Relaxed structures from a DFT study of SiMe3(OMe) adsorbed on hydroxylated anatase TiO2(001), with 4.7 terminal OH per nm²

They can include metastable forms and reference structures, such as a clean host or a free molecule. Learned potentials proposed many of the starting structures, and made any amorphous part.

A slab (C4H24O79SiTi36), relaxed in r2SCAN+rVV10 with the first 63 atoms held:
144
Lattice="11.3252 0 0 0 11.3252 0 0 0 33" pbc="T T F"
H 8.209 0.358 5
H 1.219 0.565 5.51
H 5.074 3.08 5.616
O 7.602 0.597 5.709
H 11.316 2.146 5.725
O 0.296 0.587 5.818
O 3.492 0.589 5.821
H 3.692 1.567 5.768
H 7.426 2.144 5.76
O 11.254 3.138 5.788
O 4.137 3.077 5.883
O 7.269 3.125 5.881
O 0.017 5.879 6.621
O 3.733 5.895 6.627
O 7.56 5.909 6.598
O 11.28 9.149 6.622
O 3.805 9.166 6.598
O 7.571 9.197 6.658
Ti 11.31 4.165 7.205
Ti 3.755 10.856 7.22
Ti 7.536 10.867 7.233
Ti 3.772 4.221 7.28
Ti 7.527 4.213 7.252
Ti 11.322 10.812 7.269
Ti -0.001 7.499 7.414
Ti 3.772 7.538 7.405
Ti 7.549 7.511 7.417
O 9.453 11.131 7.65
O 5.666 11.151 7.643
O 1.909 3.917 7.657
O 9.411 4.004 7.693
O 5.644 4.198 7.778
O 5.663 7.532 7.775
O 9.434 7.519 7.785
O 1.884 7.566 7.78
O 1.871 10.9 7.752
O 3.765 3.738 9.233
O 7.541 3.722 9.218
O 11.323 3.737 9.187
O 7.551 11.246 9.197
O 11.315 11.25 9.237
O 3.781 11.277 9.204
O 3.774 7.502 9.328
O 7.546 7.479 9.333
O 11.324 7.494 9.337
Ti 1.874 3.714 9.639
Ti 9.431 3.734 9.633
Ti 5.655 11.305 9.639
Ti 9.438 11.298 9.65
Ti 5.659 3.75 9.663
Ti 1.887 7.501 9.727
Ti 5.658 7.518 9.728
Ti 9.437 7.51 9.728
Ti 1.89 11.271 9.658
O 1.877 1.839 10.058
O 5.665 1.846 10.059
O 9.434 1.844 10.06
O 1.883 5.615 10.093
O 5.657 5.631 10.125
O 9.435 5.617 10.103
O 1.894 9.389 10.119
O 5.66 9.404 10.093
O 9.427 9.398 10.096
O 5.646 11.286 11.604
O 9.446 11.295 11.638
O 1.877 3.723 11.673
O 5.668 3.723 11.694
O 9.422 3.726 11.678
O 1.885 7.511 11.671
O 5.658 7.517 11.699
O 9.428 7.508 11.687
O 1.879 11.292 11.655
Ti 1.884 9.412 12.039
Ti 5.656 9.41 12.03
Ti 9.432 9.415 12.029
Ti 5.656 1.829 12.078
Ti 1.883 1.859 12.108
Ti 9.435 1.866 12.096
Ti 1.877 5.61 12.097
Ti 5.666 5.589 12.126
Ti 9.43 5.601 12.127
O 3.769 9.413 12.437
O 7.544 9.413 12.422
O 11.322 9.381 12.43
O 3.769 1.845 12.529
O 7.55 1.811 12.506
O 11.315 1.836 12.547
O 3.775 5.618 12.533
O 11.32 5.595 12.544
O 7.538 5.622 12.579
O 5.671 1.419 13.975
O 1.891 6.031 13.995
O 1.88 9.418 13.997
O 9.433 9.414 13.976
O 5.66 9.466 13.981
O 1.891 1.664 14.075
O 9.407 1.69 14.085
O 5.629 5.784 14.118
O 9.449 5.867 14.07
Ti 7.545 9.396 14.344
Ti 11.32 9.395 14.346
Ti 3.773 9.423 14.357
Ti 3.789 1.403 14.503
Ti 7.542 1.372 14.471
Ti 11.322 1.431 14.523
Ti 0.006 6.078 14.516
Ti 3.767 6.095 14.483
Ti 7.554 6.051 14.562
O 3.807 7.773 15.124
O 7.526 7.77 15.133
O 7.596 11.039 15.149
O 11.294 11.082 15.105
O 11.3 7.784 15.156
O 3.736 11.05 15.172
O 4.065 2.488 15.886
O 7.193 2.49 15.896
O 0.23 4.994 15.895
O 3.409 4.961 15.9
O 11.315 2.45 16.023
H 3.847 3.465 15.952
H 0.087 4.01 16.027
H 7.555 4.053 16.048
O 7.612 5.043 15.998
H 6.249 2.503 16.138
H 2.468 4.953 16.149
H 11.204 1.952 16.891
H 1.815 10.314 16.88
H 9.737 10.75 17.401
H 9.018 1.045 17.462
H 0.598 9.312 17.693
H 2.541 1.756 17.833
C 1.426 10.007 17.853
C 9.675 0.349 17.982
O 10.96 0.961 18.111
H 2.216 9.454 18.368
Si 0.931 0.179 18.845
C 2.269 1.46 18.849
H 9.254 0.137 18.967
H 3.175 1.074 19.323
H 1.961 2.355 19.394
H 10.954 10.241 20.546
C 0.408 11.006 20.561
H 0.032 0.536 21.127
H 1.256 10.591 21.11

A slab (C4H24O79SiTi36), relaxed in r2SCAN+rVV10 with the first 63 atoms held:
144
Lattice="11.3252 0 0 0 11.3252 0 0 0 33" pbc="T T F"
H 8.209 0.358 5
H 1.219 0.565 5.51
H 5.074 3.08 5.616
O 7.602 0.597 5.709
H 11.316 2.146 5.725
O 0.296 0.587 5.818
O 3.492 0.589 5.821
H 3.692 1.567 5.768
H 7.426 2.144 5.76
O 11.254 3.138 5.788
O 4.137 3.077 5.883
O 7.269 3.125 5.881
O 0.017 5.879 6.621
O 3.733 5.895 6.627
O 7.56 5.909 6.598
O 11.28 9.149 6.622
O 3.805 9.166 6.598
O 7.571 9.197 6.658
Ti 11.31 4.165 7.205
Ti 3.755 10.856 7.22
Ti 7.536 10.867 7.233
Ti 3.772 4.221 7.28
Ti 7.527 4.213 7.252
Ti 11.322 10.812 7.269
Ti -0.001 7.499 7.414
Ti 3.772 7.538 7.405
Ti 7.549 7.511 7.417
O 9.453 11.131 7.65
O 5.666 11.151 7.643
O 1.909 3.917 7.657
O 9.411 4.004 7.693
O 5.644 4.198 7.778
O 5.663 7.532 7.775
O 9.434 7.519 7.785
O 1.884 7.566 7.78
O 1.871 10.9 7.752
O 3.765 3.738 9.233
O 7.541 3.722 9.218
O 11.323 3.737 9.187
O 7.551 11.246 9.197
O 11.315 11.25 9.237
O 3.781 11.277 9.204
O 3.774 7.502 9.328
O 7.546 7.479 9.333
O 11.324 7.494 9.337
Ti 1.874 3.714 9.639
Ti 9.431 3.734 9.633
Ti 5.655 11.305 9.639
Ti 9.438 11.298 9.65
Ti 5.659 3.75 9.663
Ti 1.887 7.501 9.727
Ti 5.658 7.518 9.728
Ti 9.437 7.51 9.728
Ti 1.89 11.271 9.658
O 1.877 1.839 10.058
O 5.665 1.846 10.059
O 9.434 1.844 10.06
O 1.883 5.615 10.093
O 5.657 5.631 10.125
O 9.435 5.617 10.103
O 1.894 9.389 10.119
O 5.66 9.404 10.093
O 9.427 9.398 10.096
O 5.649 11.284 11.599
O 9.443 11.296 11.638
O 1.874 3.724 11.671
O 5.667 3.723 11.694
O 9.428 3.725 11.68
O 1.888 7.511 11.671
O 5.659 7.517 11.7
O 9.426 7.508 11.687
O 1.88 11.294 11.659
Ti 1.884 9.414 12.04
Ti 5.656 9.408 12.03
Ti 9.431 9.414 12.03
Ti 5.654 1.825 12.076
Ti 1.883 1.864 12.106
Ti 9.438 1.864 12.1
Ti 1.878 5.613 12.097
Ti 5.666 5.587 12.125
Ti 9.431 5.6 12.127
O 3.77 9.418 12.436
O 7.544 9.417 12.425
O 11.32 9.38 12.427
O 3.766 1.847 12.529
O 7.551 1.821 12.509
O 11.319 1.828 12.547
O 3.776 5.619 12.532
O 11.32 5.6 12.543
O 7.539 5.623 12.577
O 5.666 1.373 13.956
O 1.893 6.028 13.995
O 1.881 9.396 13.992
O 9.432 9.419 13.977
O 5.659 9.468 13.982
O 1.893 1.706 14.091
O 9.411 1.678 14.088
O 5.631 5.782 14.117
O 9.448 5.862 14.072
Ti 7.543 9.404 14.347
Ti 11.319 9.39 14.344
Ti 3.771 9.424 14.357
Ti 0.012 1.429 14.525
Ti 3.793 1.405 14.502
Ti 7.539 1.38 14.467
Ti 0.007 6.077 14.515
Ti 3.769 6.094 14.483
Ti 7.554 6.059 14.558
O 3.812 7.771 15.123
O 7.528 7.775 15.132
O 11.321 11.073 15.09
O 11.299 7.777 15.157
O 7.593 11.047 15.157
O 3.722 11.052 15.165
O 7.111 2.526 15.842
O 4.14 2.503 15.865
H 3.88 3.469 15.944
O 0.234 4.988 15.896
O 3.416 4.958 15.9
H 6.148 2.541 16.027
O 11.274 2.453 16.021
H 0.114 3.993 15.983
H 7.487 4.063 16.016
O 7.601 5.053 16.001
H 2.477 4.947 16.157
H 10.656 2.185 16.768
H 9.483 10.43 16.888
H 6.848 0.369 17.631
H 9.513 4.004 17.577
O 9.574 1.979 17.921
C 9.828 10.501 17.921
H 10.917 10.581 17.91
C 9.167 3.291 18.325
H 8.079 3.359 18.384
H 9.561 9.572 18.43
C 7.176 0.521 18.661
Si 9.031 0.625 18.76
H 6.682 1.415 19.047
H 9.606 3.547 19.293
H 6.82 10.999 19.254
C 9.58 0.785 20.534
H 10.663 0.911 20.605
H 9.108 1.633 21.035
H 9.312 11.213 21.097

A slab (C4H24O79SiTi36), relaxed in r2SCAN+rVV10 with the first 63 atoms held:
144
Lattice="11.3252 0 0 0 11.3252 0 0 0 33" pbc="T T F"
H 8.209 0.358 5
H 1.219 0.565 5.51
H 5.074 3.08 5.616
O 7.602 0.597 5.709
H 11.316 2.146 5.725
O 0.296 0.587 5.818
O 3.492 0.589 5.821
H 3.692 1.567 5.768
H 7.426 2.144 5.76
O 11.254 3.138 5.788
O 4.137 3.077 5.883
O 7.269 3.125 5.881
O 0.017 5.879 6.621
O 3.733 5.895 6.627
O 7.56 5.909 6.598
O 11.28 9.149 6.622
O 3.805 9.166 6.598
O 7.571 9.197 6.658
Ti 11.31 4.165 7.205
Ti 3.755 10.856 7.22
Ti 7.536 10.867 7.233
Ti 3.772 4.221 7.28
Ti 7.527 4.213 7.252
Ti 11.322 10.812 7.269
Ti -0.001 7.499 7.414
Ti 3.772 7.538 7.405
Ti 7.549 7.511 7.417
O 9.453 11.131 7.65
O 5.666 11.151 7.643
O 1.909 3.917 7.657
O 9.411 4.004 7.693
O 5.644 4.198 7.778
O 5.663 7.532 7.775
O 9.434 7.519 7.785
O 1.884 7.566 7.78
O 1.871 10.9 7.752
O 3.765 3.738 9.233
O 7.541 3.722 9.218
O 11.323 3.737 9.187
O 7.551 11.246 9.197
O 11.315 11.25 9.237
O 3.781 11.277 9.204
O 3.774 7.502 9.328
O 7.546 7.479 9.333
O 11.324 7.494 9.337
Ti 1.874 3.714 9.639
Ti 9.431 3.734 9.633
Ti 5.655 11.305 9.639
Ti 9.438 11.298 9.65
Ti 5.659 3.75 9.663
Ti 1.887 7.501 9.727
Ti 5.658 7.518 9.728
Ti 9.437 7.51 9.728
Ti 1.89 11.271 9.658
O 1.877 1.839 10.058
O 5.665 1.846 10.059
O 9.434 1.844 10.06
O 1.883 5.615 10.093
O 5.657 5.631 10.125
O 9.435 5.617 10.103
O 1.894 9.389 10.119
O 5.66 9.404 10.093
O 9.427 9.398 10.096
O 5.621 11.284 11.611
O 9.48 11.291 11.647
O 1.916 3.722 11.659
O 5.668 3.72 11.692
O 9.369 3.727 11.656
O 1.871 7.511 11.674
O 5.663 7.522 11.698
O 9.449 7.504 11.692
O 1.862 11.293 11.665
Ti 5.663 9.411 12.033
Ti 5.644 1.831 12.075
Ti 1.883 1.865 12.096
Ti 9.414 1.872 12.073
Ti 1.89 5.609 12.081
Ti 5.669 5.591 12.114
Ti 9.419 5.596 12.114
Ti 1.848 9.413 12.056
Ti 9.488 9.411 12.054
O 3.758 9.395 12.444
O 7.565 9.422 12.418
O 3.757 1.819 12.529
O 7.536 1.751 12.468
O 11.308 1.887 12.492
O 11.32 5.537 12.498
O 3.787 5.639 12.509
O 0.011 9.36 12.498
O 7.532 5.649 12.559
O 5.671 1.546 13.997
O 1.903 5.967 13.973
O 1.874 9.427 14.046
O 9.452 9.355 14.011
O 5.669 9.471 13.979
O 1.87 1.8 14.102
O 9.379 1.879 14.061
O 5.63 5.737 14.116
O 9.438 5.738 14.065
Ti 3.785 9.421 14.338
Ti 7.572 9.396 14.316
Ti 11.302 1.566 14.448
Ti 3.787 1.449 14.514
Ti 7.548 1.414 14.453
Ti 0.008 5.953 14.457
Ti 3.776 6.077 14.468
Ti 0.023 9.371 14.499
Ti 7.549 6.028 14.554
O 11.169 11.216 14.802
O 11.264 7.632 15.029
O 7.511 7.749 15.089
O 3.812 7.761 15.099
O 3.757 11.081 15.115
O 7.626 11.073 15.08
O 7.268 2.483 15.943
O 0.306 4.927 15.889
O 3.403 4.955 15.89
O 4.024 2.462 15.957
H 3.852 3.446 16.009
O 7.596 5.054 16.022
O 11.165 2.442 16.108
H 0.122 3.954 16.052
H 7.549 4.062 16.066
H 2.448 4.901 16.082
H 6.345 2.455 16.249
H 1.76 11.057 16.26
H 10.339 2.339 16.594
O 0.418 9.542 16.68
H 9.108 8.126 16.986
H 9.932 6.576 17.084
H 1.783 6.864 17.121
C 1.247 10.644 17.118
H 0.635 0.088 17.587
C 9.793 7.53 17.591
H 1.997 10.283 17.825
Si 0.06 8.413 17.932
C 1.541 7.306 18.087
H 2.423 7.845 18.441
H 9.291 7.33 18.542
H 1.344 6.489 18.786
H 10.34 10.156 19.362
C 11.142 9.424 19.486
H 0.709 9.95 19.827
H 10.836 8.746 20.287

A slab (C4H24O79SiTi36), relaxed in r2SCAN+rVV10 with the first 63 atoms held:
144
Lattice="11.3252 0 0 0 11.3252 0 0 0 33" pbc="T T F"
H 8.209 0.358 5
H 1.219 0.565 5.51
H 5.074 3.08 5.616
O 7.602 0.597 5.709
H 11.316 2.146 5.725
O 0.296 0.587 5.818
O 3.492 0.589 5.821
H 3.692 1.567 5.768
H 7.426 2.144 5.76
O 11.254 3.138 5.788
O 4.137 3.077 5.883
O 7.269 3.125 5.881
O 0.017 5.879 6.621
O 3.733 5.895 6.627
O 7.56 5.909 6.598
O 11.28 9.149 6.622
O 3.805 9.166 6.598
O 7.571 9.197 6.658
Ti 11.31 4.165 7.205
Ti 3.755 10.856 7.22
Ti 7.536 10.867 7.233
Ti 3.772 4.221 7.28
Ti 7.527 4.213 7.252
Ti 11.322 10.812 7.269
Ti -0.001 7.499 7.414
Ti 3.772 7.538 7.405
Ti 7.549 7.511 7.417
O 9.453 11.131 7.65
O 5.666 11.151 7.643
O 1.909 3.917 7.657
O 9.411 4.004 7.693
O 5.644 4.198 7.778
O 5.663 7.532 7.775
O 9.434 7.519 7.785
O 1.884 7.566 7.78
O 1.871 10.9 7.752
O 3.765 3.738 9.233
O 7.541 3.722 9.218
O 11.323 3.737 9.187
O 7.551 11.246 9.197
O 11.315 11.25 9.237
O 3.781 11.277 9.204
O 3.774 7.502 9.328
O 7.546 7.479 9.333
O 11.324 7.494 9.337
Ti 1.874 3.714 9.639
Ti 9.431 3.734 9.633
Ti 5.655 11.305 9.639
Ti 9.438 11.298 9.65
Ti 5.659 3.75 9.663
Ti 1.887 7.501 9.727
Ti 5.658 7.518 9.728
Ti 9.437 7.51 9.728
Ti 1.89 11.271 9.658
O 1.877 1.839 10.058
O 5.665 1.846 10.059
O 9.434 1.844 10.06
O 1.883 5.615 10.093
O 5.657 5.631 10.125
O 9.435 5.617 10.103
O 1.894 9.389 10.119
O 5.66 9.404 10.093
O 9.427 9.398 10.096
O 5.648 11.284 11.601
O 9.448 11.296 11.639
O 1.878 3.724 11.672
O 5.67 3.723 11.694
O 9.424 3.727 11.679
O 1.889 7.511 11.672
O 5.662 7.517 11.7
O 9.426 7.509 11.687
O 1.88 11.293 11.656
Ti 1.886 9.413 12.04
Ti 5.659 9.409 12.031
Ti 9.431 9.415 12.029
Ti 5.655 1.827 12.075
Ti 1.886 1.86 12.107
Ti 9.437 1.868 12.098
Ti 1.88 5.611 12.097
Ti 5.669 5.588 12.126
Ti 9.432 5.602 12.127
O 3.772 9.414 12.438
O 7.545 9.417 12.426
O 11.322 9.377 12.428
O 3.77 1.849 12.527
O 7.552 1.814 12.507
O 11.317 1.838 12.547
O 3.778 5.62 12.533
O 11.322 5.597 12.543
O 7.541 5.621 12.58
O 5.669 1.389 13.963
O 1.894 6.024 13.995
O 1.881 9.414 13.995
O 9.434 9.413 13.976
O 5.662 9.467 13.983
O 1.896 1.677 14.077
O 9.408 1.696 14.089
O 5.633 5.782 14.12
O 9.451 5.872 14.07
Ti 11.319 9.393 14.341
Ti 3.773 9.424 14.358
Ti 7.545 9.4 14.351
Ti 0.002 1.438 14.522
Ti 3.792 1.402 14.503
Ti 7.54 1.376 14.468
Ti 0.009 6.08 14.515
Ti 3.771 6.093 14.483
Ti 7.557 6.054 14.564
O 3.807 7.771 15.124
O 7.528 7.771 15.135
O 11.303 11.085 15.091
O 11.31 7.784 15.156
O 3.731 11.049 15.17
O 7.603 11.045 15.154
O 4.107 2.493 15.875
O 7.14 2.51 15.864
H 3.864 3.464 15.949
O 0.229 4.997 15.898
O 3.415 4.958 15.9
O 0.002 2.455 16.022
H 0.101 4.008 16.014
H 7.519 4.055 16.03
O 7.617 5.045 16.002
H 6.184 2.527 16.068
H 2.474 4.947 16.151
H 9.61 10.191 16.844
H 11.09 2.018 16.898
H 1.565 11.06 17.029
H 10.334 8.868 17.766
C 9.872 9.855 17.85
H 8.487 1.116 17.998
H 9.131 2.767 18
C 1.46 10.934 18.107
O 10.558 1.308 18.206
H 8.942 9.733 18.41
H 1.86 9.95 18.366
C 9.229 1.78 18.451
H 2.087 0.359 18.594
Si 11.022 11.08 18.664
H 9.046 1.859 19.525
C 10.893 10.954 20.518
H 11.223 9.967 20.853
H 9.867 11.086 20.869
H 0.195 0.374 21.012
